Relaxed structures from a DFT study of a free-standing 1.89 nm thick (111) film of Al3Sc (Pm-3m); 8 atomic layers, with 3.5 O atoms/nm² adsorbed in an ordered layer on the top face

They can include metastable forms, forms that only their symmetry keeps from distorting, and reference structures, such as a clean host or a free molecule. Many lattices were held, and may come from another functional.

A film (24 Al, 1 O and 8 Sc atoms), relaxed in PBEsol:
33
Lattice="5.7793 0 0 2.8897 5.005 0 0 0 31.5" pbc="T T F"
Al 5.776 1.694 7.369
Al 4.348 4.166 7.366
Al 7.204 4.167 7.371
Sc 2.886 1.673 7.541
Al 4.358 2.524 9.814
Al 7.2 2.524 9.816
Al 5.779 4.982 9.814
Sc 5.778 0.007 9.901
Al 1.445 0.845 12.218
Al 4.328 0.845 12.216
Al 2.886 3.344 12.217
Sc 5.776 3.346 12.224
Sc 2.884 1.678 14.587
Al 5.774 1.674 14.582
Al 4.327 4.183 14.582
Al 7.222 4.183 14.581
Al 2.883 0.012 16.944
Sc 5.772 0.01 16.942
Al 4.326 2.512 16.945
Al 7.217 2.512 16.944
Al 1.437 0.844 19.304
Al 4.327 0.844 19.305
Al 2.881 3.347 19.304
Sc 5.772 3.347 19.32
Sc 2.882 1.68 21.651
Al 5.771 1.703 21.709
Al 4.345 4.172 21.707
Al 7.196 4.171 21.709
Sc 5.773 0.013 23.986
Al 4.43 2.574 24.126
Al 7.119 2.572 24.129
Al 5.773 4.901 24.127
O 2.886 1.681 24.684

A film (24 Al, 1 O and 8 Sc atoms), relaxed in PBEsol:
33
Lattice="5.7793 0 0 2.8897 5.005 0 0 0 31.5" pbc="T T F"
Al 5.782 1.7 7.397
Al 4.355 4.172 7.397
Al 7.208 4.171 7.394
Sc 2.893 1.68 7.574
Al 4.37 2.533 9.844
Al 7.209 2.533 9.843
Al 5.789 4.992 9.843
Sc 0.011 0.017 9.929
Al 1.473 0.861 12.244
Al 4.359 0.861 12.246
Al 2.916 3.361 12.246
Sc 5.806 3.363 12.248
Sc 2.938 1.708 14.614
Al 5.828 1.704 14.603
Al 4.379 4.213 14.603
Al 7.269 4.209 14.606
Sc 0.072 0.055 16.973
Al 2.964 0.058 16.962
Al 1.52 2.558 16.962
Al 4.408 2.559 16.956
Al 1.532 0.898 19.331
Al 4.419 0.901 19.333
Al 2.978 3.399 19.333
Sc 5.868 3.402 19.307
Al 7.3 4.229 21.649
Sc 2.982 1.736 21.703
Al 5.878 1.765 21.71
Al 4.457 4.229 21.711
Sc 5.769 0.009 24.044
Al 4.43 2.573 24.022
Al 2.819 0.04 24.263
Al 1.433 2.446 24.26
O 7.119 4.126 25.007

A film (24 Al, 1 O and 8 Sc atoms), relaxed in PBEsol:
33
Lattice="5.7793 0 0 2.8897 5.0051 0 0 0 31.5" pbc="T T F"
Al 5.772 1.693 7.385
Al 4.344 4.167 7.385
Al 7.198 4.166 7.385
Sc 2.883 1.675 7.564
Al 4.349 2.521 9.833
Al 7.189 2.521 9.832
Al 5.769 4.981 9.832
Sc 5.769 0.004 9.921
Al 1.433 0.838 12.233
Al 4.32 0.838 12.234
Al 2.878 3.337 12.234
Sc 5.767 3.339 12.239
Sc 2.874 1.67 14.598
Al 5.763 1.666 14.593
Al 4.316 4.173 14.593
Al 7.208 4.171 14.594
Al 2.871 0 16.95
Al 4.318 2.503 16.94
Al 7.206 2.502 16.95
Sc 5.762 0 16.958
Al 1.417 0.828 19.309
Al 4.312 0.831 19.304
Al 2.867 3.334 19.304
Sc 5.751 3.33 19.312
Sc 2.86 1.661 21.622
Al 5.758 1.684 21.721
Al 4.329 4.159 21.721
Al 7.197 4.165 21.653
Al 4.289 2.486 23.982
Sc 5.765 0.001 24.056
Al 7.156 2.546 24.23
Al 5.774 4.939 24.23
O 1.528 0.892 25.02

A film (24 Al, 1 O and 8 Sc atoms), relaxed in r2SCAN:
33
Lattice="5.7793 0 0 2.8897 5.0051 0 0 0 31.5" pbc="T T F"
Al 5.767 1.698 7.379
Al 4.345 4.16 7.379
Al 7.188 4.16 7.377
Sc 2.877 1.671 7.535
Al 4.345 2.519 9.82
Al 7.184 2.519 9.818
Al 5.765 4.977 9.818
Sc 5.764 0.001 9.891
Al 1.433 0.837 12.219
Al 4.318 0.837 12.221
Al 2.876 3.336 12.221
Sc 5.765 3.339 12.224
Sc 2.874 1.669 14.592
Al 5.763 1.666 14.584
Al 4.315 4.173 14.584
Al 7.209 4.172 14.586
Al 4.32 2.504 16.943
Al 2.874 0 16.952
Sc 5.763 0 16.954
Al 7.208 2.504 16.952
Al 1.423 0.831 19.316
Al 4.316 0.831 19.315
Al 2.869 3.337 19.315
Sc 5.754 3.332 19.319
Sc 2.862 1.662 21.644
Al 5.759 1.685 21.732
Al 4.33 4.16 21.732
Al 7.191 4.162 21.672
Al 4.306 2.496 23.986
Sc 8.65 5.004 24.077
Al 7.148 2.55 24.266
Al 5.773 4.93 24.266
O 1.548 0.904 25.027

A film (24 Al, 1 O and 8 Sc atoms), relaxed in PBEsol:
33
Lattice="5.7793 0 0 2.8897 5.0051 0 0 0 31.5" pbc="T T F"
Al 5.783 1.7 7.371
Al 4.355 4.17 7.362
Al 7.208 4.167 7.371
Sc 2.893 1.677 7.546
Al 4.362 2.525 9.815
Al 7.202 2.526 9.818
Al 5.783 4.986 9.815
Sc 5.783 0.009 9.902
Al 1.445 0.843 12.222
Al 4.331 0.847 12.219
Al 2.891 3.348 12.222
Sc 5.78 3.347 12.222
Sc 2.889 1.679 14.59
Al 5.778 1.678 14.58
Al 4.335 4.181 14.583
Al 7.224 4.183 14.58
Al 2.886 0.016 16.942
Al 4.328 2.513 16.942
Al 7.22 2.515 16.936
Sc 5.776 0.012 16.952
Al 1.445 0.845 19.315
Al 4.333 0.845 19.313
Al 2.889 3.347 19.315
Sc 5.777 3.349 19.289
Al 4.353 4.171 21.634
Sc 2.892 1.678 21.685
Al 5.776 1.707 21.696
Al 7.198 4.17 21.696
Al 1.452 2.509 24.008
Sc 3.003 4.95 24.034
Al 4.45 2.38 24.251
Al 5.952 4.982 24.251
O 4.543 4.061 24.995

A film (24 Al, 1 O and 8 Sc atoms), relaxed in r2SCAN:
33
Lattice="5.7793 0 0 2.8897 5.0051 0 0 0 31.5" pbc="T T F"
Al 5.781 1.705 7.367
Al 4.359 4.168 7.367
Al 7.202 4.167 7.367
Sc 2.891 1.678 7.522
Al 4.362 2.526 9.806
Al 7.2 2.527 9.807
Al 5.782 4.985 9.806
Sc 5.782 0.009 9.882
Al 1.449 0.844 12.213
Al 4.334 0.845 12.21
Al 2.892 3.344 12.213
Sc 5.782 3.346 12.213
Sc 2.892 1.678 14.586
Al 5.781 1.672 14.575
Al 4.337 4.18 14.578
Al 7.231 4.183 14.575
Al 2.886 0.013 16.943
Al 4.331 2.515 16.943
Al 7.223 2.514 16.937
Sc 5.778 0.011 16.951
Al 1.444 0.848 19.317
Al 4.335 0.845 19.321
Al 2.886 3.346 19.317
Sc 5.776 3.349 19.295
Al 4.339 4.179 21.626
Sc 2.889 1.679 21.699
Al 5.772 1.717 21.71
Al 7.188 4.169 21.71
Al 7.228 2.511 24.014
Sc 2.999 4.953 24.05
Al 4.45 2.377 24.28
Al 5.955 4.984 24.28
O 4.561 4.051 24.992
